Relaxed structures: Sb(0001) on HfSiO4(101) (zircon structure)

The metal film is strained to fit the substrate, and the learned potential PET-MAD placed it. DFT then relaxed the substrate's upper half and the film's two nearest planes, with the rest of the film rigid.

The substrate's slab alone (20 Hf, 80 O and 20 Si atoms), relaxed in r2SCAN+rVV10:
120
Lattice="2.2955 10.5557 0 -12.6483 5.2779 0 0 0 30.4137" pbc="T T F"
O -3.746 3.197 5.501
O -7.715 5.29 5.5
O -2.197 5.29 5.5
O -10.876 8.475 5.501
O -5.358 8.475 5.501
O 0.16 8.475 5.501
O -9.327 10.568 5.5
O -3.809 10.568 5.5
O 1.71 10.568 5.5
O -6.969 13.753 5.501
Hf -11.861 6.739 5.626
Hf -6.343 6.739 5.626
Hf -0.824 6.739 5.626
Hf -7.954 12.017 5.626
Hf -2.436 12.017 5.626
O -6.354 2.662 5.895
O -0.836 2.662 5.895
O -7.966 7.94 5.895
O -2.447 7.94 5.895
O -9.577 13.218 5.895
Si -8.964 4.594 6.246
Si -3.445 4.594 6.246
Si -10.575 9.872 6.246
Si -5.057 9.872 6.246
Si 0.461 9.872 6.246
O -10.306 5.587 6.289
O -4.787 5.587 6.289
O 0.731 5.587 6.289
O -6.399 10.865 6.289
O -0.88 10.865 6.289
Si -0.78 2.62 7.476
Si -7.91 7.898 7.476
Si -2.392 7.898 7.476
Si -9.521 13.176 7.476
Si -4.003 13.176 7.476
O -12.093 6.909 7.64
O -6.574 6.909 7.64
O -1.056 6.909 7.64
O -8.186 12.187 7.64
O -2.667 12.187 7.64
O -8.846 4.507 7.919
O -3.328 4.507 7.919
O -10.458 9.785 7.919
O -4.939 9.785 7.919
O 0.579 9.785 7.919
O -2.049 2.039 8.279
O -6.113 4.003 8.279
O -0.594 4.003 8.279
O -9.179 7.317 8.279
O -3.66 7.317 8.279
O -7.724 9.281 8.279
O -2.206 9.281 8.279
O -10.79 12.595 8.279
O -5.272 12.595 8.279
O -9.336 14.559 8.279
Hf -10.585 5.793 8.593
Hf -5.066 5.793 8.593
Hf 0.452 5.793 8.593
Hf -6.678 11.071 8.593
Hf -1.159 11.071 8.593
Hf -7.912 3.814 9.654
Hf -2.393 3.814 9.654
Hf -9.523 9.092 9.654
Hf -4.005 9.092 9.654
Hf 1.514 9.092 9.654
O -3.764 2.265 9.977
O -12.349 5.577 9.977
O -6.83 5.577 9.977
O -1.312 5.577 9.977
O -10.893 7.543 9.977
O -5.375 7.543 9.977
O 0.143 7.543 9.977
O -8.442 10.855 9.977
O -2.923 10.855 9.977
O -6.986 12.821 9.977
O -9.616 5.075 10.364
O -4.097 5.075 10.364
O -11.227 10.353 10.364
O -5.709 10.353 10.364
O -0.19 10.353 10.364
O -6.381 2.681 10.62
O -0.862 2.681 10.62
O -7.992 7.959 10.62
O -2.474 7.959 10.62
O -9.604 13.237 10.62
Si -12.173 6.969 10.771
Si -6.655 6.969 10.771
Si -1.136 6.969 10.771
Si -8.266 12.246 10.771
Si -2.748 12.246 10.771
O -8.161 3.999 11.986
O -2.643 3.999 11.986
Si -9.497 4.988 12.047
Si -3.979 4.988 12.047
O -9.773 9.277 11.986
O -4.255 9.277 11.986
O 1.264 9.277 11.986
Si -11.109 10.265 12.047
Si -5.59 10.266 12.047
Si -0.072 10.265 12.047
O -12.11 6.922 12.353
O -6.592 6.922 12.353
O -1.073 6.921 12.353
O -8.203 12.199 12.353
O -2.685 12.199 12.353
Hf -6.601 2.844 12.629
Hf -1.083 2.844 12.629
Hf -8.213 8.122 12.629
Hf -2.695 8.122 12.629
Hf -9.824 13.4 12.629
O -2.069 1.11 12.782
O -5.231 4.293 12.782
O 0.287 4.293 12.782
O -9.199 6.388 12.782
O -3.681 6.388 12.782
O -6.842 9.571 12.782
O -1.324 9.571 12.782
O -10.81 11.665 12.782
O -5.292 11.665 12.782
O -8.454 14.849 12.782

The strained film alone (54 Sb atoms), relaxed in r2SCAN+rVV10:
54
Lattice="2.2955 10.5557 0 -12.6483 5.2779 0 0 0 30.4137" pbc="T T F"
Sb -3.745 2.441 14.845
Sb -7.961 4.201 14.845
Sb -0.169 4.787 14.845
Sb -12.177 5.96 14.845
Sb -4.385 6.546 14.845
Sb -8.601 8.306 14.845
Sb -0.809 8.892 14.845
Sb -5.025 10.652 14.845
Sb -9.242 12.411 14.845
Sb -1.178 2.572 16.357
Sb -5.394 4.332 16.357
Sb -9.61 6.091 16.357
Sb -1.818 6.677 16.357
Sb -6.035 8.437 16.357
Sb 1.757 9.023 16.357
Sb -10.251 10.196 16.357
Sb -2.459 10.782 16.357
Sb -6.675 12.542 16.357
Sb -2.978 4.389 18.726
Sb -7.194 6.149 18.726
Sb 0.598 6.735 18.726
Sb -11.41 7.908 18.726
Sb -3.618 8.494 18.726
Sb -7.834 10.254 18.726
Sb -0.042 10.84 18.726
Sb -4.259 12.599 18.726
Sb -8.475 14.359 18.726
Sb -3.957 2.239 20.236
Sb -8.173 3.998 20.236
Sb -0.381 4.585 20.236
Sb -12.389 5.758 20.236
Sb -4.597 6.344 20.236
Sb -8.813 8.103 20.236
Sb -1.021 8.69 20.236
Sb -5.237 10.449 20.236
Sb -9.453 12.209 20.236
Sb -1.359 2.435 22.507
Sb -5.575 4.194 22.507
Sb -9.792 5.953 22.507
Sb -2 6.54 22.507
Sb -6.216 8.299 22.507
Sb 1.576 8.885 22.507
Sb -10.432 10.058 22.507
Sb -2.64 10.645 22.507
Sb -6.856 12.404 22.507
Sb -2.978 4.389 24.018
Sb -7.194 6.149 24.018
Sb 0.598 6.735 24.018
Sb -11.41 7.908 24.018
Sb -3.618 8.494 24.018
Sb -7.834 10.254 24.018
Sb -0.042 10.84 24.018
Sb -4.259 12.599 24.018
Sb -8.475 14.359 24.018
